Relaxed point defects in Si (P63/mmc)

Each is one defect in a periodic cell, named by the atoms that it adds and removes. Nearby atoms may have rearranged, and its site needn't be the most stable one. Unless it was free, the lattice is the bulk crystal's, which may come from another functional.

One Si vacancy (Si47, charge +2), loosely relaxed in r2SCAN:
47
Lattice="7.6651 0 -6.3418 -3.8326 6.6382 -6.3418 3.8326 6.6382 6.3418" pbc="T T T"
Si 1.887 7.716 -9.169
Si 5.775 7.733 -9.159
Si 3.806 4.414 -9.115
Si 1.898 7.755 -6.767
Si 5.748 7.755 -6.761
Si 3.798 4.44 -6.745
Si 5.755 5.493 -5.964
Si 3.821 2.249 -5.91
Si -1.936 5.546 -5.891
Si 1.892 5.541 -5.946
Si 7.677 8.84 -5.939
Si 0.019 8.924 -5.924
Si 3.832 8.857 -5.938
Si 5.772 12.171 -5.944
Si 7.664 2.191 -3.582
Si 1.921 5.533 -3.566
Si 5.747 5.544 -3.596
Si 3.829 8.844 -3.575
Si 7.657 8.848 -3.561
Si 0.033 8.858 -3.564
Si 5.725 12.142 -3.584
Si 3.809 2.234 -3.547
Si -1.922 5.5 -3.53
Si 0.016 4.387 -2.767
Si 3.841 4.442 -2.779
Si 7.666 4.432 -2.823
Si 1.923 7.729 -2.767
Si 5.746 7.741 -2.785
Si 9.586 7.753 -2.76
Si 0.018 11.05 -2.752
Si 3.818 11.05 -2.773
Si 1.898 1.1 -2.748
Si 1.971 1.12 -0.386
Si 0.036 4.401 -0.402
Si 7.649 4.417 -0.432
Si 3.86 4.467 -0.414
Si 1.897 7.712 -0.414
Si 5.75 7.739 -0.431
Si 9.512 7.738 -0.393
Si 0.01 11.049 -0.388
Si 3.822 11.073 -0.415
Si 1.957 5.507 0.437
Si 5.768 5.553 0.411
Si 3.835 8.842 0.386
Si 3.834 8.839 2.737
Si 1.949 5.531 2.802
Si 5.745 5.524 2.783

One Si vacancy (Si47, charge -2), relaxed in r2SCAN:
47
Lattice="7.6651 0 -6.3418 -3.8326 6.6382 -6.3418 3.8326 6.6382 6.3418" pbc="T T T"
Si 5.658 7.754 -9.16
Si 3.837 4.424 -9.099
Si 1.907 7.737 -9.04
Si 5.722 7.754 -6.761
Si 3.835 4.424 -6.719
Si 1.831 7.778 -6.688
Si 6.707 1.658 -6.349
Si -1.919 5.531 -5.974
Si 5.757 5.542 -5.967
Si -0.193 8.829 -5.959
Si 5.901 12.431 -5.953
Si 4.17 2.215 -5.933
Si 1.914 5.532 -5.93
Si 7.691 8.838 -5.933
Si 3.833 8.924 -5.929
Si 7.541 2.165 -3.777
Si 3.848 2.212 -3.566
Si -1.922 5.531 -3.593
Si 1.904 5.515 -3.563
Si 5.759 5.536 -3.578
Si -0.058 8.844 -3.588
Si 3.853 8.853 -3.555
Si 5.767 12.181 -3.581
Si 7.753 8.84 -3.534
Si 1.902 1.107 -2.789
Si -0.02 4.411 -2.77
Si 3.839 4.424 -2.764
Si 7.67 4.374 -2.811
Si 1.896 7.742 -2.798
Si 5.806 7.747 -2.766
Si -0.01 11.055 -2.775
Si 3.842 11.078 -2.788
Si 9.704 7.791 -2.577
Si 1.579 1.101 -0.421
Si -0.152 4.162 -0.399
Si 3.805 4.42 -0.392
Si 7.762 4.532 -0.413
Si 1.915 7.67 -0.424
Si 5.943 7.763 -0.395
Si -0.008 11.051 -0.385
Si 3.834 11.06 -0.421
Si 3.918 8.813 0.335
Si 1.818 5.424 0.403
Si 5.775 5.535 0.381
Si 3.841 8.855 2.686
Si 5.741 5.532 2.753
Si 1.913 5.581 2.801

One Si vacancy (Si47, charge -4), loosely relaxed in r2SCAN:
47
Lattice="7.6651 0 -6.3418 -3.8326 6.6382 -6.3418 3.8326 6.6382 6.3418" pbc="T T T"
Si 3.846 4.438 -9.117
Si 1.99 7.792 -9.121
Si 5.676 7.774 -9.111
Si 3.862 4.407 -6.727
Si 5.748 7.701 -6.729
Si 1.882 7.756 -6.738
Si 6.142 1.331 -6.64
Si 3.952 2.154 -5.985
Si 5.858 5.445 -5.98
Si -1.935 5.668 -5.98
Si -0.13 8.79 -5.979
Si 7.662 8.858 -5.951
Si 5.763 12.295 -5.984
Si 1.926 5.528 -5.95
Si 3.824 8.838 -5.935
Si 7.675 2.21 -3.862
Si 3.836 2.183 -3.583
Si 1.897 5.507 -3.566
Si 5.777 5.496 -3.587
Si -1.893 5.55 -3.582
Si -0.039 8.839 -3.586
Si 3.832 8.846 -3.561
Si 7.698 8.847 -3.568
Si 5.76 12.204 -3.591
Si 7.68 4.332 -2.772
Si 3.843 4.409 -2.775
Si 1.897 7.736 -2.775
Si 5.771 7.724 -2.777
Si -0.007 11.065 -2.776
Si 3.84 11.085 -2.779
Si 1.904 1.133 -2.689
Si -0.013 4.399 -2.701
Si 9.614 7.742 -2.703
Si 3.81 4.409 -0.382
Si 7.701 4.443 -0.39
Si 1.9 7.707 -0.397
Si 5.79 7.759 -0.398
Si 0.003 11.1 -0.386
Si 3.8 11.094 -0.398
Si 1.508 1.337 -0.27
Si -0.004 3.983 -0.292
Si 1.806 5.444 0.365
Si 5.745 5.525 0.392
Si 3.82 8.85 0.36
Si 3.832 8.849 2.725
Si 1.889 5.536 2.761
Si 5.74 5.57 2.776

One Si vacancy (Si47, charge +1, atomic moments summing to 0.4 μB), loosely relaxed in r2SCAN:
47
Lattice="7.6651 0 -6.3418 -3.8326 6.6382 -6.3418 3.8326 6.6382 6.3418" pbc="T T T"
Si 1.92 7.757 -9.162
Si 5.721 7.768 -9.197
Si 3.818 4.432 -9.114
Si 1.908 7.76 -6.761
Si 5.737 7.751 -6.79
Si 3.812 4.442 -6.74
Si 5.755 5.513 -5.953
Si 7.671 8.828 -5.952
Si -0.018 8.864 -5.954
Si 3.87 2.241 -5.925
Si -1.909 5.523 -5.916
Si 1.894 5.534 -5.937
Si 3.838 8.868 -5.944
Si 5.799 12.199 -5.947
Si 7.627 2.285 -3.689
Si 3.821 2.222 -3.566
Si 5.736 5.553 -3.582
Si 0.004 8.853 -3.586
Si 3.83 8.856 -3.572
Si 7.658 8.856 -3.567
Si 5.739 12.175 -3.585
Si -1.911 5.516 -3.542
Si 1.895 5.524 -3.543
Si 1.917 1.094 -2.768
Si 3.831 4.433 -2.778
Si 7.657 4.449 -2.788
Si 1.909 7.739 -2.768
Si 5.747 7.749 -2.771
Si 9.597 7.764 -2.756
Si 0.016 11.053 -2.762
Si 3.828 11.068 -2.774
Si -0.004 4.379 -2.691
Si 1.897 1.088 -0.423
Si 3.837 4.426 -0.412
Si 7.666 4.44 -0.415
Si 1.905 7.692 -0.404
Si 5.776 7.727 -0.411
Si 9.612 7.777 -0.392
Si 0.021 11.041 -0.393
Si 3.83 11.047 -0.408
Si -0.012 4.29 -0.283
Si 1.929 5.476 0.441
Si 5.755 5.531 0.403
Si 3.852 8.822 0.397
Si 1.936 5.54 2.806
Si 5.747 5.53 2.767
Si 3.846 8.85 2.755

One Si vacancy (Si47, charge -1, atomic moments summing to 0.4 μB), relaxed in r2SCAN:
47
Lattice="7.6651 0 -6.3418 -3.8326 6.6382 -6.3418 3.8326 6.6382 6.3418" pbc="T T T"
Si 5.671 7.756 -9.182
Si 3.83 4.431 -9.108
Si 1.892 7.742 -9.063
Si 5.721 7.764 -6.769
Si 3.823 4.426 -6.722
Si 1.834 7.784 -6.7
Si 6.707 1.658 -6.349
Si -1.907 5.528 -5.971
Si 5.74 5.548 -5.97
Si -0.187 8.833 -5.965
Si 5.891 12.402 -5.983
Si 4.163 2.214 -5.936
Si 1.908 5.535 -5.931
Si 7.692 8.828 -5.924
Si 3.83 8.922 -5.933
Si 7.545 2.188 -3.759
Si 3.837 2.223 -3.57
Si -1.915 5.524 -3.585
Si 1.906 5.518 -3.557
Si 5.749 5.549 -3.582
Si -0.041 8.842 -3.595
Si 3.85 8.854 -3.561
Si 5.761 12.192 -3.597
Si 7.741 8.838 -3.512
Si 1.911 1.094 -2.783
Si -0.013 4.401 -2.755
Si 3.838 4.43 -2.764
Si 7.658 4.392 -2.818
Si 1.9 7.74 -2.793
Si 5.789 7.75 -2.758
Si 0 11.043 -2.77
Si 3.841 11.075 -2.796
Si 9.701 7.768 -2.594
Si 1.586 1.101 -0.417
Si -0.141 4.191 -0.37
Si 3.807 4.421 -0.392
Si 7.745 4.523 -0.42
Si 1.918 7.673 -0.42
Si 5.936 7.759 -0.388
Si 0.01 11.043 -0.381
Si 3.84 11.058 -0.422
Si 3.914 8.808 0.347
Si 1.835 5.434 0.41
Si 5.771 5.533 0.38
Si 3.856 8.852 2.71
Si 5.742 5.525 2.753
Si 1.925 5.564 2.808

One Si vacancy (Si47, charge -3, atomic moments summing to 0.4 μB), relaxed in r2SCAN:
47
Lattice="7.6651 0 -6.3418 -3.8326 6.6382 -6.3418 3.8326 6.6382 6.3418" pbc="T T T"
Si 5.664 7.761 -9.151
Si 3.837 4.421 -9.1
Si 1.924 7.747 -9.058
Si 5.731 7.743 -6.756
Si 3.843 4.401 -6.714
Si 1.866 7.76 -6.7
Si 6.706 1.658 -6.349
Si 4.139 2.17 -5.962
Si 5.772 5.519 -5.969
Si -1.927 5.554 -5.98
Si -0.156 8.816 -5.97
Si 5.858 12.438 -5.973
Si 1.921 5.526 -5.936
Si 3.838 8.894 -5.937
Si 7.681 8.85 -5.938
Si 7.57 2.182 -3.78
Si 3.844 2.201 -3.582
Si -1.92 5.535 -3.593
Si 1.904 5.514 -3.563
Si 5.765 5.527 -3.577
Si -0.05 8.847 -3.591
Si 3.85 8.849 -3.561
Si 5.768 12.184 -3.592
Si 7.748 8.833 -3.543
Si 1.904 1.116 -2.771
Si -0.02 4.408 -2.76
Si 3.841 4.416 -2.766
Si 7.679 4.37 -2.794
Si 1.899 7.744 -2.791
Si 5.798 7.744 -2.763
Si -0.016 11.064 -2.777
Si 3.844 11.08 -2.789
Si 9.674 7.774 -2.573
Si 1.609 1.147 -0.39
Si -0.108 4.155 -0.378
Si 3.809 4.42 -0.389
Si 7.764 4.516 -0.396
Si 1.91 7.701 -0.415
Si 5.905 7.776 -0.384
Si -0.023 11.074 -0.384
Si 3.827 11.066 -0.417
Si 3.884 8.832 0.347
Si 1.817 5.441 0.385
Si 5.77 5.535 0.378
Si 3.823 8.845 2.705
Si 5.739 5.54 2.755
Si 1.904 5.585 2.783

One interstitial Si atom (Si49, charge -2), loosely relaxed in r2SCAN:
49
Lattice="7.6651 0 -6.3418 -3.8326 6.6382 -6.3418 3.8326 6.6382 6.3418" pbc="T T T"
Si 3.875 4.426 -9.074
Si 1.967 7.765 -9.109
Si 5.783 7.758 -9.093
Si 5.924 2.506 -7.128
Si 3.855 4.448 -6.715
Si 5.737 7.738 -6.724
Si 1.895 7.77 -6.744
Si 1.927 5.597 -5.952
Si 7.637 8.889 -5.962
Si 3.823 2.223 -5.916
Si 7.833 2.335 -5.895
Si -1.889 5.548 -5.937
Si 5.809 5.502 -5.93
Si 3.819 8.79 -5.919
Si -0.001 8.891 -5.945
Si 5.769 12.058 -5.877
Si 3.895 2.212 -3.569
Si -1.886 5.539 -3.553
Si 5.789 5.534 -3.553
Si 1.927 5.564 -3.587
Si 0.019 8.876 -3.565
Si 3.86 8.861 -3.551
Si 7.66 8.877 -3.603
Si 7.724 2.255 -3.539
Si 5.795 12.184 -3.529
Si 1.945 1.139 -2.796
Si 3.852 4.441 -2.787
Si 5.773 7.747 -2.753
Si 1.944 7.773 -2.757
Si 9.574 7.81 -2.768
Si 0.03 11.1 -2.78
Si 3.868 11.092 -2.764
Si 0.038 4.436 -2.741
Si 7.726 4.465 -2.719
Si 8.468 6.966 -0.756
Si 1.959 1.124 -0.417
Si 7.691 4.346 -0.366
Si 0.154 4.535 -0.366
Si 3.856 4.472 -0.41
Si 1.934 7.841 -0.384
Si 5.726 7.772 -0.408
Si 0.029 11.077 -0.412
Si 3.87 11.116 -0.396
Si 5.797 5.543 0.391
Si 2.024 5.654 0.415
Si 3.831 8.914 0.383
Si 3.847 8.886 2.74
Si 1.961 5.584 2.778
Si 5.786 5.559 2.762

One interstitial Si atom (Si49, charge -1, atomic moments summing to 0.3 μB), loosely relaxed in r2SCAN:
49
Lattice="7.6651 0 -6.3418 -3.8326 6.6382 -6.3418 3.8326 6.6382 6.3418" pbc="T T T"
Si 3.867 4.437 -9.089
Si 1.964 7.766 -9.101
Si 5.771 7.755 -9.098
Si 5.901 2.517 -7.152
Si 3.87 4.462 -6.731
Si 5.748 7.743 -6.732
Si 1.903 7.763 -6.733
Si 7.65 8.889 -5.967
Si 3.808 2.25 -5.908
Si 7.817 2.329 -5.892
Si -1.886 5.542 -5.935
Si 5.812 5.525 -5.923
Si 1.936 5.583 -5.941
Si 3.827 8.786 -5.915
Si 0.002 8.877 -5.933
Si 5.765 12.077 -5.89
Si 3.887 2.22 -3.553
Si -1.889 5.541 -3.555
Si 1.934 5.561 -3.575
Si 0.016 8.87 -3.557
Si 3.857 8.861 -3.552
Si 7.652 8.89 -3.612
Si 7.709 2.256 -3.538
Si 5.786 5.545 -3.549
Si 5.779 12.194 -3.539
Si 1.947 1.129 -2.782
Si 3.858 4.447 -2.776
Si 1.946 7.772 -2.757
Si 5.779 7.755 -2.755
Si 9.572 7.816 -2.81
Si 0.03 11.091 -2.773
Si 3.865 11.085 -2.764
Si 0.035 4.442 -2.735
Si 7.718 4.47 -2.721
Si 8.471 6.986 -0.818
Si 1.953 1.118 -0.409
Si 7.693 4.341 -0.359
Si 0.147 4.532 -0.361
Si 3.86 4.455 -0.401
Si 1.944 7.833 -0.387
Si 5.747 7.751 -0.405
Si 0.03 11.084 -0.413
Si 3.875 11.102 -0.394
Si 5.793 5.523 0.4
Si 2.021 5.647 0.418
Si 3.848 8.905 0.39
Si 5.78 5.549 2.77
Si 1.962 5.573 2.779
Si 3.87 8.891 2.752

One interstitial Si atom (Si97, charge +2), relaxed in r2SCAN:
97
Lattice="0 0 12.6837 11.4977 6.6382 0 0 13.2764 0" pbc="T T T"
Si 3.852 2.223 0.409
Si 0.003 2.263 0.373
Si 1.926 5.543 0.404
Si 5.733 5.53 0.4
Si 3.834 8.83 0.405
Si 7.64 8.858 0.404
Si 1.966 12.143 0.37
Si 5.766 12.172 0.405
Si 9.568 12.176 0.405
Si 7.656 15.471 0.401
Si 11.493 15.463 0.404
Si 9.528 18.775 0.372
Si 11.491 19.897 1.579
Si 3.851 2.223 2.768
Si 0.003 2.262 2.797
Si 1.927 5.545 2.769
Si 5.736 5.533 2.765
Si 3.835 8.831 2.768
Si 7.641 8.86 2.766
Si 1.965 12.143 2.8
Si 5.768 12.171 2.768
Si 9.57 12.176 2.769
Si 7.66 15.472 2.766
Si 11.494 15.46 2.765
Si 9.531 18.778 2.8
Si 1.938 1.119 3.583
Si 3.822 4.426 3.581
Si 1.915 7.746 3.582
Si 5.741 7.732 3.58
Si 9.549 7.757 3.58
Si 3.891 11.023 3.597
Si 7.667 11.063 3.582
Si 11.494 11.128 3.597
Si 5.742 14.373 3.581
Si 9.568 14.38 3.58
Si 7.601 17.662 3.593
Si 11.491 17.666 3.579
Si 3.826 4.424 5.946
Si 1.913 7.742 5.948
Si 5.744 7.737 5.945
Si 7.664 11.06 5.947
Si 5.745 14.375 5.946
Si 9.574 14.379 5.946
Si 9.58 7.741 5.958
Si 3.838 11.056 5.962
Si 11.496 11.068 5.961
Si 1.912 14.378 5.96
Si 7.655 17.694 5.958
Si 11.496 17.7 5.958
Si 0.001 2.214 6.741
Si 1.919 5.534 6.747
Si 5.743 5.529 6.742
Si 3.833 8.842 6.744
Si 7.66 8.849 6.741
Si 1.921 12.165 6.741
Si 5.755 12.168 6.747
Si 9.578 12.17 6.744
Si 3.839 15.49 6.739
Si 7.662 15.48 6.742
Si 11.495 15.482 6.741
Si 9.579 18.804 6.738
Si 0.002 2.215 9.114
Si 1.922 5.535 9.113
Si 5.745 5.529 9.109
Si 0 8.843 9.117
Si 3.835 8.843 9.109
Si 7.662 8.851 9.116
Si 1.923 12.166 9.114
Si 5.757 12.17 9.112
Si 9.579 12.171 9.109
Si 3.84 15.491 9.112
Si 7.664 15.482 9.109
Si 9.581 18.805 9.111
Si 3.827 4.423 9.909
Si 1.914 7.743 9.908
Si 5.744 7.737 9.906
Si 9.58 7.74 9.897
Si 3.838 11.055 9.895
Si 7.664 11.061 9.908
Si 11.495 11.069 9.895
Si 1.913 14.379 9.893
Si 5.745 14.377 9.908
Si 9.574 14.379 9.907
Si 7.657 17.695 9.89
Si 11.495 17.702 9.896
Si 1.941 1.121 12.27
Si 3.819 4.422 12.275
Si 1.916 7.745 12.272
Si 5.74 7.733 12.27
Si 9.55 7.756 12.275
Si 3.89 11.022 12.259
Si 7.667 11.063 12.272
Si 11.492 11.128 12.26
Si 5.739 14.372 12.274
Si 9.568 14.379 12.271
Si 7.598 17.661 12.255
Si 11.492 17.669 12.274
